Relaxed structures from a DFT study of Se on N's site at the I1 stacking fault on (0001) in InN (P63mc)

They can include metastable forms and reference structures, such as a clean host or a free molecule. Learned potentials proposed many of the starting structures, and made any amorphous part.

A guest at one site (In108N107Se, charge +1), relaxed in r2SCAN:
216
Lattice="10.6427 -6.1446 0 0 12.2892 0 -1.7738 1.0241 25.7689" pbc="T T T"
In 8.871 -3.075 0
In 3.548 0.002 -0.002
In 1.774 3.072 0.001
In 5.32 3.071 -0.002
In 0.003 6.143 0
N 5.321 -3.072 2.158
N 8.871 -3.075 2.168
N -0.001 0.003 2.166
N 3.549 0.003 2.166
N 7.094 0 2.155
N 1.774 3.072 2.17
N 5.319 3.069 2.166
N 8.868 3.071 2.158
N 0.003 6.144 2.168
N 3.545 6.143 2.166
N 7.095 6.144 2.157
N 1.773 9.216 2.157
In 5.324 -1.025 2.843
In 8.866 -1.023 2.838
In 7.097 2.046 2.843
In 5.323 5.121 2.839
In 8.866 5.119 2.842
In 0 8.196 2.843
In 3.547 8.196 2.842
In 7.092 8.191 2.843
In 1.774 11.262 2.839
In 0.002 2.049 2.857
In 3.546 2.049 2.857
In 1.774 5.118 2.857
N 5.327 -1.028 5.011
N 8.862 -1.021 5.005
N 0.001 2.048 5.034
N 3.546 2.048 5.033
N 7.101 2.044 5.011
N 1.774 5.119 5.034
N 5.327 5.124 5.006
N 8.863 5.117 5.01
N 0 8.199 5.011
N 3.547 8.199 5.01
N 7.089 8.189 5.011
N 1.774 11.257 5.006
In 5.321 -3.073 5.701
In 8.855 -3.066 5.681
In 3.548 -0.015 5.682
In 7.093 0.001 5.701
In 1.774 3.072 5.72
In 5.334 3.079 5.682
In 8.869 3.072 5.701
In 7.097 6.145 5.701
In -0.013 6.152 5.681
In 3.56 6.152 5.681
In 1.774 9.214 5.701
In -0.001 12.274 5.681
N 8.842 -3.06 7.849
N 3.549 -0.03 7.85
N 5.347 3.084 7.85
N -0.025 6.161 7.849
N 3.571 6.161 7.85
N -0.003 12.259 7.85
N 5.321 -3.073 7.873
N 7.093 0 7.873
N 1.773 3.072 7.926
N 8.868 3.072 7.873
N 7.096 6.145 7.873
N 1.773 9.214 7.873
In -0.054 2.017 8.477
In 3.6 2.017 8.478
In 1.773 5.182 8.478
In 5.327 -1.03 8.559
In 8.865 -1.023 8.559
In 7.102 2.045 8.559
In 5.324 5.122 8.559
In 8.862 5.115 8.559
In -0.002 8.2 8.559
In 3.549 8.2 8.559
In 7.087 8.19 8.559
In 1.773 11.261 8.559
N 1.773 -1.023 10.736
N 5.324 -1.024 10.732
N 8.87 -1.026 10.736
N -0.053 2.017 10.655
N 3.6 2.017 10.656
N 7.096 2.045 10.732
N 5.319 5.119 10.736
N 8.865 5.121 10.732
N 1.773 5.181 10.656
N 0.002 8.195 10.731
N 3.545 8.194 10.732
N 7.094 8.189 10.731
In 1.773 3.072 10.948
In 5.321 -3.073 11.41
In 8.862 -3.072 11.421
In 3.549 -0.007 11.421
In 7.093 0 11.429
In 5.327 3.073 11.421
In 8.868 3.072 11.41
In -0.005 6.149 11.421
In 3.551 6.149 11.421
In 7.096 6.145 11.429
In 1.773 9.214 11.429
In -0.003 12.282 11.421
Se 1.773 3.071 13.545
N 8.79 -3.075 13.605
N 3.588 -0.068 13.605
N 7.08 0.007 13.611
N 5.399 3.069 13.605
N 8.868 3.071 13.583
N -0.038 6.212 13.605
N 3.584 6.212 13.605
N 7.109 6.152 13.611
N 1.773 9.199 13.611
N 5.321 9.216 13.583
N -0.041 12.221 13.605
In 8.877 -5.116 14.329
In 7.032 -2.031 14.319
In 5.312 1.028 14.329
In 8.821 1.068 14.319
In 7.157 4.114 14.319
In 1.773 7.157 14.329
In 5.368 7.212 14.319
In -0.016 10.177 14.319
In 3.562 10.177 14.319
In 1.773 0.666 14.436
In -0.31 4.274 14.436
In 3.856 4.274 14.437
N 8.87 -5.12 16.495
N 7.089 -2.048 16.488
N 1.773 0.981 16.547
N 5.319 1.024 16.495
N 8.864 1.027 16.488
N -0.037 4.116 16.547
N 3.583 4.116 16.547
N 7.1 4.097 16.488
N 1.773 7.165 16.495
N 5.325 7.172 16.488
N -0.002 10.234 16.488
N 3.549 10.234 16.488
In 1.773 3.071 17.146
In 8.84 -3.086 17.228
In 3.573 -0.019 17.228
In 7.097 -0.002 17.193
In 5.35 3.058 17.228
In 8.869 3.071 17.203
In 7.093 6.143 17.194
In -0.004 6.175 17.228
In 3.55 6.175 17.228
In 1.773 9.218 17.194
In 5.321 9.216 17.203
In -0.026 12.27 17.228
N 1.774 3.072 19.318
N 5.322 -3.073 19.363
N 8.862 -3.077 19.379
N 3.554 -0.005 19.38
N 7.096 -0.001 19.356
N 5.328 3.068 19.379
N 8.869 3.071 19.363
N 7.094 6.143 19.357
N 0 6.152 19.379
N 3.548 6.152 19.379
N 1.774 9.217 19.357
N -0.007 12.284 19.379
In 1.773 1.03 20.045
In 0.005 4.093 20.045
In 3.542 4.093 20.045
In 7.091 -2.045 20.066
In 5.328 1.019 20.071
In 8.863 1.025 20.066
In 7.1 4.1 20.066
In 1.773 7.175 20.071
In 5.327 7.17 20.067
In 8.863 7.165 20.071
In 0.001 10.235 20.067
In 3.546 10.234 20.066
N 8.868 -5.121 22.229
N 7.095 -2.047 22.226
N 1.773 1.027 22.21
N 5.323 1.022 22.23
N 8.867 1.023 22.226
N 0.002 4.094 22.21
N 3.544 4.094 22.21
N 7.097 4.097 22.226
N 1.773 7.169 22.229
N 5.323 7.168 22.227
N 0.001 10.239 22.227
N 3.547 10.238 22.226
In 5.322 -3.072 22.917
In 8.872 -3.07 22.912
In 0.003 0.001 22.911
In 3.544 0.001 22.909
In 7.096 -0.001 22.922
In 1.773 3.072 22.912
In 5.318 3.074 22.909
In 8.869 3.071 22.917
In -0.001 6.14 22.912
In 3.547 6.141 22.911
In 7.096 6.144 22.92
In 1.774 9.216 22.92
N 5.323 -3.071 25.08
N 8.871 -3.071 25.077
N 0.001 0.002 25.076
N 3.545 0.001 25.073
N 7.097 -0.001 25.085
N 1.773 3.073 25.076
N 5.319 3.074 25.073
N 8.869 3.07 25.08
N 0 6.142 25.077
N 3.546 6.142 25.076
N 7.097 6.145 25.082
N 1.774 9.215 25.082
In 3.548 -2.047 25.762
In -1.773 1.026 25.766
In 5.319 1.025 25.758
In 7.094 4.095 25.762
In 1.772 7.166 25.766
In 5.32 7.168 25.761
In 0 10.242 25.761

A guest at one site (In108N107Se, charge +1), relaxed in r2SCAN:
216
Lattice="10.6427 -6.1446 0 0 12.2892 0 -1.7738 1.0241 25.7689" pbc="T T T"
N 8.862 -3.069 2.149
N 7.1 -0.004 2.144
N 8.874 3.076 2.15
N -0.007 6.147 2.149
N 7.101 6.147 2.149
N 3.547 6.151 2.144
N 1.774 9.209 2.149
N 5.32 9.209 2.15
N -0.006 12.285 2.144
N 3.547 0 2.169
N 1.773 3.072 2.169
N 5.321 3.072 2.169
In 7.095 -4.097 2.839
In 5.333 -1.032 2.82
In 8.869 -1.025 2.841
In -0.013 2.041 2.82
In 7.108 2.041 2.82
In 1.772 5.135 2.82
In 5.322 5.134 2.82
In 8.868 5.12 2.841
In 0 8.192 2.839
In 3.547 8.193 2.841
In 1.761 11.257 2.82
In 3.547 2.048 2.852
N 7.095 -4.097 5.011
N 5.344 -1.041 4.989
N 8.867 -1.023 5.014
N -0.026 2.037 4.988
N 7.121 2.036 4.989
N 1.77 5.148 4.988
N 5.324 5.148 4.988
N 8.87 5.121 5.014
N 0 8.193 5.011
N 3.547 8.191 5.014
N 1.751 11.248 4.988
N 3.547 2.048 5.054
In 3.547 -0.057 5.615
In 1.725 3.1 5.615
In 5.37 3.1 5.615
In 8.861 -3.07 5.697
In 0 0 5.7
In 7.094 0 5.7
In 8.876 3.075 5.697
In -0.007 6.149 5.697
In 3.547 6.144 5.7
In 7.101 6.149 5.697
In 1.772 9.208 5.697
In 5.322 9.208 5.697
N 3.547 -0.056 7.791
N 1.725 3.1 7.791
N 5.369 3.1 7.79
N 8.865 -3.067 7.87
N 0.012 0.007 7.88
N 7.082 0.007 7.88
N 8.872 3.078 7.87
N -0.007 6.144 7.87
N 3.547 6.13 7.88
N 7.101 6.144 7.87
N 1.777 9.211 7.87
N 5.317 9.211 7.87
In 3.547 2.048 8.109
In 7.095 -4.097 8.547
In 0 8.193 8.547
In 5.315 -1.032 8.558
In 8.861 -1.02 8.559
In -0.005 2.057 8.558
In 7.099 2.057 8.558
In 1.764 5.12 8.558
In 5.331 5.12 8.558
In 8.876 5.125 8.559
In 3.547 8.184 8.559
In 1.779 11.257 8.558
N 7.095 -4.096 10.717
N 5.353 -1.095 10.737
N 8.848 -1.012 10.733
Se 3.547 2.048 10.706
N -0.077 2.056 10.736
N 7.172 2.056 10.737
N 8.889 5.132 10.733
N 1.728 5.183 10.737
N 5.366 5.183 10.737
N 0 8.193 10.717
N 3.547 8.169 10.733
N 1.742 11.195 10.737
In 8.805 -3.046 11.444
In 0.013 0.008 11.44
In 7.081 0.008 11.44
In 8.932 3.098 11.444
In 3.547 6.129 11.44
In -0.055 6.186 11.444
In 7.149 6.186 11.444
In 1.765 9.149 11.444
In 5.33 9.149 11.444
In 3.547 -0.358 11.583
In 1.463 3.251 11.583
In 5.631 3.251 11.583
N 8.857 -3.061 13.619
N 0.006 0.004 13.612
N 7.088 0.004 13.612
N 8.88 3.083 13.619
N -0.016 6.149 13.619
N 3.547 6.137 13.612
N 7.11 6.149 13.619
N 1.777 9.201 13.619
N 5.317 9.201 13.619
N 3.547 -0.047 13.696
N 1.733 3.096 13.695
N 5.361 3.096 13.696
In 8.879 -5.108 14.328
In 7.078 -2.046 14.328
In 1.768 1.021 14.337
In 5.326 1.021 14.337
In 8.858 1.037 14.328
In 3.547 4.102 14.336
In 1.767 7.153 14.328
In 5.327 7.153 14.328
In 0.016 10.244 14.328
In -0.052 4.126 14.389
In 7.146 4.126 14.389
In 3.547 10.182 14.389
N 8.872 -5.117 16.491
N 7.089 -2.047 16.492
N 1.774 1.025 16.496
N 5.319 1.024 16.496
N 8.864 1.028 16.492
N -0.013 4.103 16.532
N 3.547 4.095 16.495
N 7.107 4.103 16.533
N 1.772 7.163 16.491
N 5.322 7.163 16.492
N 0.005 10.242 16.492
N 3.547 10.226 16.533
In 8.856 -3.074 17.205
In 0.001 0.001 17.194
In 3.547 -0.001 17.193
In 7.093 0 17.195
In 1.772 3.073 17.193
In 5.321 3.073 17.193
In 8.881 3.071 17.205
In 3.547 6.143 17.194
In -0.005 6.155 17.205
In 7.1 6.156 17.206
In 1.766 9.206 17.206
In 5.328 9.207 17.205
N 8.866 -3.074 19.364
N 0 0 19.356
N 3.547 0 19.355
N 7.094 0 19.357
N 1.773 3.072 19.355
N 5.32 3.072 19.355
N 8.872 3.071 19.364
N -0.001 6.147 19.364
N 3.547 6.144 19.356
N 7.096 6.148 19.365
N 1.771 9.213 19.365
N 5.323 9.214 19.364
In 3.547 -2.048 20.046
In 1.774 1.025 20.049
In 5.319 1.024 20.049
In 0 4.096 20.049
In 3.546 4.095 20.049
In 7.094 4.096 20.046
In 8.871 -5.12 20.057
In 7.094 -2.047 20.055
In 8.867 1.023 20.055
In 1.774 7.165 20.057
In 5.319 7.166 20.055
In 0 10.243 20.055
N 8.871 -5.12 22.22
N 3.547 -2.047 22.211
N 7.095 -2.049 22.217
N 1.773 1.025 22.214
N 5.319 1.024 22.214
N 8.869 1.023 22.217
N 0 4.095 22.214
N 3.546 4.095 22.214
N 7.093 4.095 22.211
N 1.774 7.166 22.22
N 5.319 7.167 22.217
N -0.001 10.243 22.217
In 8.87 -3.071 22.906
In 0.002 0.001 22.907
In 3.546 0 22.903
In 7.093 0 22.9
In 1.773 3.072 22.906
In 5.32 3.073 22.903
In 8.868 3.073 22.9
In -0.001 6.142 22.906
In 3.547 6.141 22.907
In 7.095 6.143 22.898
In 1.774 9.217 22.898
In 5.32 9.217 22.9
N 5.321 -3.073 25.065
N 8.87 -3.07 25.073
N 0.003 0 25.074
N 3.545 -0.001 25.071
N 7.095 0 25.064
N 1.773 3.072 25.075
N 5.32 3.074 25.071
N 8.868 3.072 25.065
N -0.002 6.142 25.073
N 3.549 6.142 25.074
N 7.094 6.143 25.063
N 1.774 9.217 25.063
In 5.323 1.023 25.746
In 1.773 7.171 25.746
In 8.866 7.167 25.746
In 7.092 -2.046 25.75
In 1.774 1.025 25.762
In 8.865 1.025 25.75
In 0.001 4.095 25.762
In 3.546 4.095 25.762
In 7.097 4.098 25.75
In 5.324 7.17 25.75
In 0 10.237 25.75
In 3.547 10.237 25.75

A guest at one site (In108N107Se, charge +1), relaxed in r2SCAN:
216
Lattice="10.6427 -6.1446 0 0 12.2892 0 -1.7738 1.0241 25.7689" pbc="T T T"
In 5.323 -3.069 0.002
In 8.869 -3.073 0.014
In 3.548 0 0.004
In 7.093 -0.003 0.002
In 1.777 3.071 0.005
In 5.318 3.071 0.002
In 8.869 3.072 0.014
In 0.001 6.144 0.01
In 3.547 6.144 0.014
In 7.096 6.144 0.01
In 1.773 9.22 0.002
In 0.002 12.286 0.004
N 5.322 -3.071 2.166
N 8.87 -3.073 2.175
N 0.001 -0.001 2.169
N 3.548 -0.001 2.168
N 7.094 -0.002 2.166
N 1.775 3.072 2.169
N 5.32 3.071 2.166
N 8.869 3.072 2.175
N 0.001 6.144 2.172
N 3.547 6.144 2.175
N 7.096 6.144 2.172
N 1.774 9.219 2.166
In 7.094 -4.097 2.856
In 1.775 -1.025 2.858
In 5.322 -1.025 2.858
In 8.868 -1.024 2.856
In 0.002 2.047 2.858
In 3.548 2.047 2.858
In 7.093 2.047 2.853
In 1.774 5.119 2.86
In 5.322 5.118 2.856
In 8.87 5.121 2.86
In 0.002 8.193 2.856
In 3.548 8.195 2.853
N 7.096 -4.097 5.02
N 1.775 -1.025 5.026
N 5.324 -1.026 5.025
N 8.87 -1.024 5.02
N 0 2.048 5.025
N 3.549 2.048 5.026
N 7.094 2.047 5.018
N 1.774 5.122 5.027
N 5.321 5.119 5.02
N 8.868 5.119 5.027
N 0.001 8.193 5.02
N 3.548 8.194 5.018
In 8.867 -3.071 5.705
In 3.55 -0.001 5.706
In 7.099 0.001 5.705
In 1.774 3.073 5.707
In 5.325 3.073 5.706
In 8.868 3.067 5.704
In -0.003 6.147 5.705
In 3.551 6.147 5.704
In 7.092 6.145 5.705
In 1.775 9.213 5.706
In 5.322 9.213 5.705
In -0.001 12.288 5.707
N 8.864 -3.07 7.874
N 3.553 -0.004 7.878
N 7.105 0.002 7.872
N 1.774 3.078 7.878
N 5.327 3.075 7.875
N 8.866 3.062 7.872
N 7.086 6.146 7.873
N -0.006 6.151 7.873
N 3.555 6.151 7.872
N 1.774 9.21 7.875
N 5.324 9.207 7.872
N -0.005 12.286 7.878
In 5.337 -1.033 8.537
In -0.005 2.051 8.544
In 3.553 2.05 8.544
In 1.775 5.138 8.536
In 8.854 5.111 8.536
In 1.774 11.259 8.544
In 8.873 -1.025 8.565
In 7.094 2.045 8.565
In 5.318 5.12 8.565
In -0.001 8.195 8.565
In 3.55 8.195 8.565
In 7.098 8.19 8.565
N 1.775 -1.025 10.717
N 5.356 -1.044 10.702
N 8.88 -1.028 10.738
N 0 2.048 10.717
N 3.549 2.048 10.717
N 7.088 2.041 10.739
N 5.312 5.116 10.738
N 8.836 5.1 10.702
N 1.775 5.159 10.702
N -0.001 8.203 10.738
N 3.55 8.203 10.739
N 7.104 8.186 10.738
In 3.586 -0.022 11.335
In 1.774 3.115 11.335
In -0.037 12.267 11.335
In 5.332 -3.077 11.422
In 8.875 -3.076 11.427
In 7.104 -0.007 11.422
In 5.316 3.069 11.427
In 8.859 3.068 11.422
In 7.087 6.137 11.421
In 0.002 6.155 11.421
In 3.546 6.155 11.422
In 1.774 9.223 11.427
N 3.591 -0.025 13.519
N 1.774 3.122 13.519
N -0.043 12.264 13.518
N 5.331 -3.07 13.602
N 8.881 -3.079 13.614
N 7.098 -0.01 13.602
N 5.31 3.065 13.614
N 8.86 3.074 13.602
N 7.093 6.135 13.602
N 0.007 6.151 13.602
N 3.541 6.151 13.602
N 1.774 9.23 13.614
In 1.774 1.024 13.877
In 7.105 -2.054 14.304
In 3.557 -2.048 14.292
In 5.326 1.015 14.292
In 8.869 1.024 14.28
In 0.005 4.104 14.292
In 3.543 4.104 14.292
In 7.086 4.09 14.304
In 1.774 7.179 14.304
In 5.322 7.168 14.28
In 8.865 7.16 14.292
In -0.009 10.241 14.292
N 8.869 1.024 16.448
N 5.322 7.168 16.448
N 7.115 -2.06 16.48
Se 1.774 1.024 16.454
N 5.399 1.019 16.471
N 7.076 4.085 16.48
N -0.034 4.166 16.47
N 3.582 4.166 16.47
N 1.774 7.191 16.48
N 8.792 7.163 16.47
N -0.043 10.176 16.47
N 3.591 10.176 16.471
In 8.885 -3.082 17.184
In 7.16 -0.021 17.179
In 8.819 3.027 17.179
In 5.306 3.063 17.184
In 7.031 6.124 17.179
In -0.014 6.21 17.179
In 3.562 6.21 17.179
In 1.774 9.235 17.184
In 5.372 9.171 17.179
In 3.865 -0.184 17.314
In 1.774 3.439 17.313
In -0.317 12.105 17.313
N 7.101 -0.002 19.348
N 8.865 3.068 19.348
N -0.001 6.15 19.348
N 3.55 6.15 19.348
N 7.09 6.143 19.348
N 5.326 9.212 19.348
N 8.873 -3.075 19.352
N 3.585 -0.022 19.42
N 1.774 3.115 19.419
N 5.318 3.07 19.352
N 1.774 9.221 19.352
N -0.037 12.267 19.419
In 1.774 1.024 20.014
In 7.095 -2.048 20.053
In 5.353 1.038 20.092
In 8.869 1.024 20.064
In -0.028 4.116 20.092
In 3.576 4.116 20.093
In 7.096 4.096 20.052
In 1.774 7.167 20.052
In 5.322 7.168 20.064
In 8.838 7.183 20.092
In -0.003 10.206 20.093
In 3.551 10.206 20.092
N 8.861 -5.116 22.243
N 7.095 -2.048 22.216
N 1.774 1.024 22.184
N 5.33 1.028 22.243
N 8.869 1.024 22.223
N -0.008 4.101 22.243
N 3.555 4.101 22.243
N 7.096 4.097 22.216
N 1.774 7.167 22.216
N 5.322 7.168 22.223
N 0 10.232 22.243
N 3.548 10.232 22.243
In 5.329 -3.075 22.927
In 8.862 -3.069 22.935
In 0.005 0.003 22.908
In 3.543 0.002 22.907
In 7.101 -0.005 22.927
In 1.774 3.067 22.908
In 5.329 3.076 22.934
In 8.862 3.07 22.927
In 7.09 6.139 22.928
In 0.002 6.151 22.928
In 3.546 6.151 22.927
In 1.774 9.208 22.934
N 5.324 -3.073 25.087
N 8.868 -3.072 25.092
N 0.002 0.002 25.072
N 3.545 0.001 25.071
N 7.097 -0.002 25.087
N 1.773 3.069 25.072
N 5.323 3.073 25.091
N 8.867 3.071 25.087
N 0.001 6.146 25.087
N 3.547 6.147 25.087
N 7.094 6.143 25.087
N 1.774 9.215 25.091

A guest at one site (In108N107Se, charge +1), relaxed in r2SCAN:
216
Lattice="10.6427 -6.1446 0 0 12.2892 0 -1.7738 1.0241 25.7689" pbc="T T T"
N 8.841 -3.061 2.125
N 3.551 -0.03 2.126
N 5.349 3.084 2.126
N -0.024 6.162 2.126
N 3.572 6.162 2.126
N -0.003 12.259 2.126
N 5.321 -3.073 2.15
N 7.096 -0.001 2.151
N 1.774 3.072 2.194
N 8.869 3.072 2.15
N 7.094 6.144 2.151
N 1.774 9.218 2.151
In -0.051 2.018 2.749
In 3.599 2.018 2.75
In 1.774 5.179 2.749
In 1.774 -1.025 2.837
In 5.328 -1.029 2.836
In 8.868 -1.024 2.837
In 7.103 2.044 2.836
In 5.322 5.121 2.837
In 8.862 5.115 2.836
In -0.001 8.201 2.836
In 3.548 8.201 2.836
In 7.087 8.189 2.836
N -0.05 2.019 4.925
N 3.598 2.019 4.925
N 1.774 5.178 4.925
N 1.774 -1.011 5.017
N 5.329 -1.023 5.009
N 8.88 -1.03 5.017
N 7.098 2.041 5.009
N 5.311 5.114 5.017
N 8.862 5.122 5.009
N 0.005 8.199 5.009
N 3.543 8.199 5.009
N 7.093 8.186 5.009
In 1.774 3.072 5.229
In 5.321 -3.072 5.683
In 8.865 -3.08 5.694
In 3.556 0 5.694
In 7.103 -0.004 5.703
In 5.325 3.065 5.694
In 8.869 3.072 5.683
In 7.088 6.14 5.703
In 0.005 6.152 5.694
In 3.543 6.152 5.694
In 1.774 9.226 5.703
In -0.008 12.289 5.694
Se 1.774 3.072 7.823
N 5.322 -3.072 7.851
N 8.792 -3.077 7.872
N 3.59 -0.064 7.873
N 7.115 -0.011 7.879
N 5.398 3.068 7.873
N 8.869 3.072 7.851
N 7.076 6.134 7.879
N -0.034 6.214 7.872
N 3.582 6.214 7.873
N 1.774 9.239 7.879
N -0.042 12.225 7.873
In 5.371 -1.068 8.58
In 1.774 -1.007 8.586
In 8.884 -1.032 8.586
In 7.158 2.028 8.58
In 5.307 5.112 8.586
In 8.82 5.077 8.58
In 7.033 8.172 8.58
In -0.013 8.258 8.58
In 3.561 8.258 8.58
In -0.308 1.87 8.709
In 3.857 1.87 8.709
In 1.774 5.477 8.709
N 5.326 -1.028 10.749
N 7.101 2.047 10.749
N 8.865 5.117 10.749
N -0.001 8.199 10.749
N 3.549 8.199 10.749
N 7.09 8.191 10.749
N 1.774 -1.018 10.754
N 8.874 -1.026 10.754
N -0.035 2.028 10.816
N 3.584 2.028 10.817
N 5.317 5.118 10.754
N 1.774 5.162 10.816
In 1.774 3.073 11.42
In 5.322 -3.072 11.468
In 8.839 -3.06 11.494
In 3.552 -0.032 11.495
In 7.095 0 11.456
In 5.352 3.085 11.495
In 8.869 3.073 11.468
In 7.095 6.145 11.456
In -0.026 6.165 11.495
In 3.574 6.165 11.495
In 1.774 9.217 11.456
In -0.004 12.257 11.495
N 5.322 -3.072 13.634
N 7.093 0.001 13.625
N 1.774 3.073 13.596
N 8.869 3.072 13.633
N 7.098 6.146 13.625
N 1.774 9.214 13.625
N 8.861 -3.068 13.651
N 3.548 -0.008 13.651
N 5.329 3.076 13.651
N -0.007 6.149 13.651
N 3.555 6.149 13.651
N 0 12.281 13.651
In 8.868 -5.121 14.338
In 7.088 -2.041 14.344
In 1.774 1.031 14.33
In 5.323 1.023 14.339
In 8.859 1.026 14.344
In 0.005 4.093 14.33
In 3.542 4.093 14.33
In 7.102 4.104 14.343
In 1.774 7.17 14.338
In 5.331 7.171 14.344
In 0.003 10.231 14.344
In 3.545 10.231 14.343
N 8.869 -5.12 16.499
N 7.094 -2.046 16.503
N 1.773 1.028 16.491
N 5.322 1.024 16.499
N 8.866 1.024 16.503
N 0.002 4.095 16.492
N 3.544 4.095 16.491
N 7.097 4.099 16.502
N 1.773 7.168 16.499
N 5.324 7.169 16.504
N 0.001 10.238 16.504
N 3.546 10.238 16.502
In 5.322 -3.072 17.194
In 8.87 -3.071 17.188
In 0.001 0.001 17.187
In 3.545 0.001 17.185
In 7.094 0.001 17.198
In 1.773 3.073 17.193
In 5.319 3.074 17.185
In 8.869 3.071 17.194
In -0.001 6.142 17.188
In 3.547 6.142 17.187
In 7.098 6.146 17.195
In 1.774 9.213 17.195
N 3.545 0.001 19.349
N 5.319 3.074 19.349
N 5.322 -3.071 19.356
N 8.87 -3.071 19.353
N 0.001 0.002 19.352
N 7.096 -0.001 19.36
N 1.772 3.073 19.356
N 8.868 3.07 19.356
N 0 6.142 19.353
N 3.546 6.143 19.352
N 7.097 6.145 19.357
N 1.774 9.214 19.357
In 8.87 -5.118 20.043
In 7.097 -2.05 20.045
In 3.547 -2.047 20.039
In 1.774 1.025 20.043
In 5.319 1.025 20.036
In 8.871 1.023 20.045
In -0.001 4.096 20.047
In 3.547 4.095 20.043
In 7.094 4.095 20.039
In 1.772 7.166 20.043
In 5.32 7.168 20.037
In 0 10.241 20.037
N 8.868 -5.118 22.211
N 7.096 -2.051 22.212
N 3.547 -2.048 22.203
N 1.775 1.026 22.211
N 5.32 1.024 22.2
N 8.872 1.024 22.212
N 0 4.096 22.215
N 3.546 4.094 22.211
N 7.094 4.096 22.203
N 1.771 7.168 22.211
N 5.321 7.168 22.202
N 0 10.24 22.202
In 8.87 -3.072 22.902
In 3.551 -0.002 22.889
In 7.092 0.001 22.883
In 1.773 3.072 22.9
In 5.324 3.07 22.889
In 8.869 3.076 22.888
In 0 6.143 22.902
In 3.55 6.145 22.885
In 7.092 6.143 22.888
In 1.773 9.22 22.888
In 5.318 9.214 22.888
In 0 12.286 22.885
N 7.089 0.003 25.05
N 8.869 -3.073 25.078
N 3.554 -0.004 25.056
N 1.774 3.072 25.077
N 5.328 3.068 25.056
N 8.869 3.08 25.056
N 0 6.144 25.078
N 3.554 6.148 25.051
N 7.088 6.141 25.056
N 1.773 9.224 25.056
N 5.315 9.213 25.056
N 0 12.282 25.051
In 3.547 -2.049 25.747
In 7.081 -2.042 25.726
In 1.775 1.009 25.727
In 5.32 1.024 25.748
In 8.856 1.032 25.726
In 3.561 4.103 25.727
In 7.095 4.096 25.747
In 1.786 7.177 25.726
In 5.322 7.169 25.747
In 8.868 7.153 25.726
In 0 10.239 25.747
In 0 4.096 25.76
